Relaxed structures from a DFT study of SiH4 adsorbed on AlN(10-10), with one F on each top Al and one H on each top N

They can include metastable forms and reference structures, such as a clean host or a free molecule. Learned potentials proposed many of the starting structures, and made any amorphous part.

A slab (Al48F12H16N48Si), relaxed in r2SCAN+rVV10 with the first 60 atoms held:
125
Lattice="10.556 0 0 -4.6852 8.7729 0 0 0 29" pbc="T T F"
F 1.662 0.183 5
F 4.399 1.645 5
F 7.137 3.107 5
F -0.681 4.57 5
F 2.057 6.031 5
F 4.794 7.494 5
H 8.136 1.237 5.637
H 0.318 2.699 5.636
H 3.056 4.161 5.636
H 5.794 5.623 5.637
H -2.025 7.085 5.637
H 0.713 8.548 5.637
Al 1.38 0.71 6.552
N 8.307 0.917 6.597
Al 4.118 2.172 6.552
N 0.489 2.379 6.597
Al 6.856 3.635 6.552
N 3.227 3.841 6.597
Al -0.963 5.097 6.552
N 5.964 5.304 6.597
Al 1.775 6.559 6.552
N -1.854 6.766 6.597
Al 4.513 8.021 6.552
N 0.884 8.228 6.597
Al 6.636 0.751 7.45
Al -1.182 2.213 7.45
Al 1.556 3.675 7.45
Al 4.294 5.137 7.45
Al -3.524 6.599 7.45
Al -0.787 8.061 7.45
N 3.015 0.944 7.467
N 5.753 2.406 7.467
N -2.066 3.868 7.467
N 0.672 5.33 7.467
N 3.41 6.792 7.467
N -4.408 8.254 7.467
Al 0 0 9.25
N 6.924 0.213 9.236
Al 2.738 1.462 9.25
N -0.894 1.675 9.236
Al 5.476 2.924 9.25
N 1.843 3.137 9.236
Al -2.342 4.386 9.25
N 4.581 4.599 9.236
Al 0.395 5.848 9.25
N -3.237 6.062 9.236
Al 3.133 7.311 9.25
N -0.499 7.524 9.236
Al 5.278 0.001 10.14
Al 8.015 1.463 10.14
Al 0.197 2.925 10.14
Al 2.935 4.387 10.14
Al 5.673 5.849 10.14
Al -2.146 7.311 10.14
N 1.646 0.213 10.15
N 4.383 1.675 10.15
N 7.121 3.137 10.151
N -0.697 4.6 10.151
N 2.041 6.062 10.15
N 4.779 7.524 10.15
Al 1.369 0.732 11.939
N 8.292 0.944 11.93
Al 4.107 2.195 11.939
N 0.474 2.406 11.929
Al 6.844 3.656 11.941
N 3.212 3.869 11.93
Al -0.974 5.119 11.941
N 5.95 5.33 11.929
Al 1.764 6.58 11.94
N -1.868 6.793 11.929
Al 4.5 8.042 11.939
N 0.87 8.255 11.929
Al 6.647 0.731 12.83
N 3.016 0.945 12.84
Al -1.171 2.193 12.829
N 5.752 2.406 12.845
Al 1.567 3.655 12.829
N -2.066 3.868 12.844
Al 4.304 5.118 12.83
N 0.672 5.33 12.843
Al -3.515 6.58 12.828
N 3.41 6.793 12.845
Al -0.776 8.043 12.828
N 6.146 8.254 12.84
Al 10.544 0.019 14.624
N 6.923 0.213 14.614
Al 2.728 1.482 14.625
N -0.895 1.675 14.613
Al 5.465 2.944 14.63
N 1.844 3.137 14.613
Al -2.353 4.405 14.628
N 4.582 4.6 14.614
Al 0.385 5.868 14.628
N -3.237 6.059 14.611
Al 3.122 7.331 14.63
N -0.498 7.523 14.611
N 1.659 0.185 15.46
Al 8.027 1.442 15.527
N 4.397 1.649 15.481
Al 0.209 2.904 15.525
N 7.136 3.111 15.483
Al 2.946 4.366 15.528
N -0.683 4.573 15.481
Al 5.685 5.83 15.527
N 2.055 6.035 15.482
Al -2.135 7.293 15.519
N 4.793 7.498 15.482
Al 0.602 8.753 15.528
H 1.498 0.486 16.429
H 4.218 1.96 16.443
H 6.965 3.431 16.443
H -0.852 4.89 16.442
H 1.884 6.355 16.442
H 4.63 7.821 16.443
F 8.308 0.92 17.082
F 0.483 2.398 17.087
F 3.225 3.845 17.082
F 5.969 5.304 17.08
F -1.855 6.774 17.078
F 0.885 8.223 17.08
H 2.848 0.84 18.208
H -3.959 8.496 18.381
Si 1.849 0.298 19.167
H 1.345 1.397 20.017
H -2.207 8.011 19.982

A slab (Al48F12H16N48Si), relaxed in r2SCAN+rVV10 with the first 60 atoms held:
125
Lattice="10.556 0 0 -4.6852 8.7729 0 0 0 29" pbc="T T F"
F 1.662 0.183 5
F 4.399 1.645 5
F 7.137 3.107 5
F -0.681 4.57 5
F 2.057 6.031 5
F 4.794 7.494 5
H 8.136 1.237 5.637
H 0.318 2.699 5.636
H 3.056 4.161 5.636
H 5.794 5.623 5.637
H -2.025 7.085 5.637
H 0.713 8.548 5.637
Al 1.38 0.71 6.552
N 8.307 0.917 6.597
Al 4.118 2.172 6.552
N 0.489 2.379 6.597
Al 6.856 3.635 6.552
N 3.227 3.841 6.597
Al -0.963 5.097 6.552
N 5.964 5.304 6.597
Al 1.775 6.559 6.552
N -1.854 6.766 6.597
Al 4.513 8.021 6.552
N 0.884 8.228 6.597
Al 6.636 0.751 7.45
Al -1.182 2.213 7.45
Al 1.556 3.675 7.45
Al 4.294 5.137 7.45
Al -3.524 6.599 7.45
Al -0.787 8.061 7.45
N 3.015 0.944 7.467
N 5.753 2.406 7.467
N -2.066 3.868 7.467
N 0.672 5.33 7.467
N 3.41 6.792 7.467
N -4.408 8.254 7.467
Al 0 0 9.25
N 6.924 0.213 9.236
Al 2.738 1.462 9.25
N -0.894 1.675 9.236
Al 5.476 2.924 9.25
N 1.843 3.137 9.236
Al -2.342 4.386 9.25
N 4.581 4.599 9.236
Al 0.395 5.848 9.25
N -3.237 6.062 9.236
Al 3.133 7.311 9.25
N -0.499 7.524 9.236
Al 5.278 0.001 10.14
Al 8.015 1.463 10.14
Al 0.197 2.925 10.14
Al 2.935 4.387 10.14
Al 5.673 5.849 10.14
Al -2.146 7.311 10.14
N 1.646 0.213 10.15
N 4.383 1.675 10.15
N 7.121 3.137 10.151
N -0.697 4.6 10.151
N 2.041 6.062 10.15
N 4.779 7.524 10.15
Al 1.369 0.732 11.94
N 8.292 0.943 11.929
Al 4.106 2.194 11.94
N 0.474 2.406 11.929
Al 6.843 3.656 11.94
N 3.213 3.868 11.929
Al -0.974 5.118 11.94
N 5.95 5.33 11.93
Al 1.764 6.581 11.939
N -1.868 6.793 11.93
Al 4.502 8.042 11.94
N 0.87 8.255 11.93
Al 6.647 0.731 12.83
N 3.015 0.944 12.843
Al -1.172 2.193 12.828
N 5.752 2.406 12.845
Al 1.567 3.656 12.828
N 8.489 3.867 12.84
Al 4.304 5.118 12.83
N 0.673 5.331 12.84
Al -3.514 6.58 12.829
N 3.41 6.793 12.845
Al -0.776 8.042 12.829
N -4.408 8.255 12.843
Al -0.011 0.019 14.628
N 6.924 0.213 14.614
Al 2.728 1.482 14.628
N -0.894 1.673 14.611
Al 5.465 2.944 14.63
N 1.845 3.136 14.611
Al 8.201 4.406 14.624
N 4.581 4.599 14.614
Al 0.386 5.869 14.625
N -3.237 6.061 14.613
Al 3.122 7.331 14.63
N -0.499 7.524 14.612
N 1.66 0.187 15.48
Al 8.027 1.443 15.527
N 4.397 1.648 15.482
Al 0.208 2.906 15.519
N 7.136 3.111 15.482
Al 2.945 4.367 15.528
N -0.684 4.572 15.461
Al 5.684 5.828 15.527
N 2.055 6.035 15.481
Al -2.134 7.291 15.525
N 4.793 7.497 15.483
Al 0.604 8.752 15.528
H 1.491 0.504 16.442
H 4.226 1.968 16.442
H 6.973 3.434 16.443
H -0.845 4.872 16.43
H 1.876 6.347 16.443
H 4.622 7.818 16.443
F 8.312 0.918 17.08
F 0.487 2.388 17.078
F 3.228 3.837 17.08
F 5.966 5.306 17.082
F -1.86 6.785 17.087
F 0.882 8.231 17.082
H 0.51 5.227 18.215
H -1.615 4.114 18.373
Si -0.494 4.683 19.167
H 0.129 3.617 19.979
H -1 5.778 20.021

A slab (Al48F12H16N48Si), relaxed in r2SCAN+rVV10 with the first 60 atoms held:
125
Lattice="10.556 0 0 -4.6852 8.7729 0 0 0 29" pbc="T T F"
F 1.662 0.183 5
F 4.399 1.645 5
F 7.137 3.107 5
F -0.681 4.57 5
F 2.057 6.031 5
F 4.794 7.494 5
H 8.136 1.237 5.637
H 0.318 2.699 5.636
H 3.056 4.161 5.636
H 5.794 5.623 5.637
H -2.025 7.085 5.637
H 0.713 8.548 5.637
Al 1.38 0.71 6.552
N 8.307 0.917 6.597
Al 4.118 2.172 6.552
N 0.489 2.379 6.597
Al 6.856 3.635 6.552
N 3.227 3.841 6.597
Al -0.963 5.097 6.552
N 5.964 5.304 6.597
Al 1.775 6.559 6.552
N -1.854 6.766 6.597
Al 4.513 8.021 6.552
N 0.884 8.228 6.597
Al 6.636 0.751 7.45
Al -1.182 2.213 7.45
Al 1.556 3.675 7.45
Al 4.294 5.137 7.45
Al -3.524 6.599 7.45
Al -0.787 8.061 7.45
N 3.015 0.944 7.467
N 5.753 2.406 7.467
N -2.066 3.868 7.467
N 0.672 5.33 7.467
N 3.41 6.792 7.467
N -4.408 8.254 7.467
Al 0 0 9.25
N 6.924 0.213 9.236
Al 2.738 1.462 9.25
N -0.894 1.675 9.236
Al 5.476 2.924 9.25
N 1.843 3.137 9.236
Al -2.342 4.386 9.25
N 4.581 4.599 9.236
Al 0.395 5.848 9.25
N -3.237 6.062 9.236
Al 3.133 7.311 9.25
N -0.499 7.524 9.236
Al 5.278 0.001 10.14
Al 8.015 1.463 10.14
Al 0.197 2.925 10.14
Al 2.935 4.387 10.14
Al 5.673 5.849 10.14
Al -2.146 7.311 10.14
N 1.646 0.213 10.15
N 4.383 1.675 10.15
N 7.121 3.137 10.151
N -0.697 4.6 10.151
N 2.041 6.062 10.15
N 4.779 7.524 10.15
Al 1.369 0.732 11.939
N 8.292 0.944 11.93
Al 4.107 2.195 11.939
N 0.474 2.406 11.929
Al 6.844 3.656 11.941
N 3.212 3.869 11.93
Al -0.974 5.119 11.941
N 5.95 5.33 11.929
Al 1.764 6.58 11.94
N -1.868 6.792 11.929
Al 4.501 8.042 11.939
N 0.87 8.255 11.929
Al 6.647 0.731 12.83
N 3.016 0.945 12.84
Al -1.171 2.193 12.829
N 5.752 2.406 12.845
Al 1.566 3.655 12.829
N -2.066 3.868 12.844
Al 4.304 5.118 12.83
N 0.672 5.33 12.844
Al -3.515 6.58 12.828
N 3.409 6.793 12.845
Al -0.776 8.042 12.828
N 6.146 8.254 12.84
Al 10.545 0.019 14.625
N 6.923 0.212 14.614
Al 2.729 1.483 14.624
N -0.895 1.675 14.613
Al 5.465 2.944 14.631
N 1.843 3.137 14.613
Al -2.353 4.405 14.628
N 4.581 4.599 14.614
Al 0.385 5.868 14.628
N 7.319 6.059 14.611
Al 3.122 7.331 14.63
N -0.498 7.522 14.611
N 1.661 0.186 15.461
Al 8.027 1.442 15.528
N 4.397 1.649 15.482
Al 0.208 2.904 15.526
N 7.136 3.111 15.483
Al 2.946 4.366 15.527
N -0.683 4.573 15.481
Al 5.685 5.83 15.528
N 2.055 6.035 15.483
Al -2.135 7.292 15.519
N 4.793 7.497 15.481
Al 0.602 8.753 15.528
H 1.5 0.487 16.429
H 4.219 1.963 16.443
H 6.965 3.431 16.443
H -0.852 4.89 16.442
H 1.884 6.355 16.443
H 4.634 7.82 16.443
F 8.306 0.92 17.083
F 0.477 2.394 17.087
F 3.223 3.842 17.082
F 5.967 5.3 17.08
F -1.861 6.772 17.078
F 0.881 8.224 17.08
H -4.229 8.338 18.206
H 2.566 0.706 18.383
Si 1.461 0.093 19.168
H 0.828 1.124 20.017
H -2.695 7.753 19.983
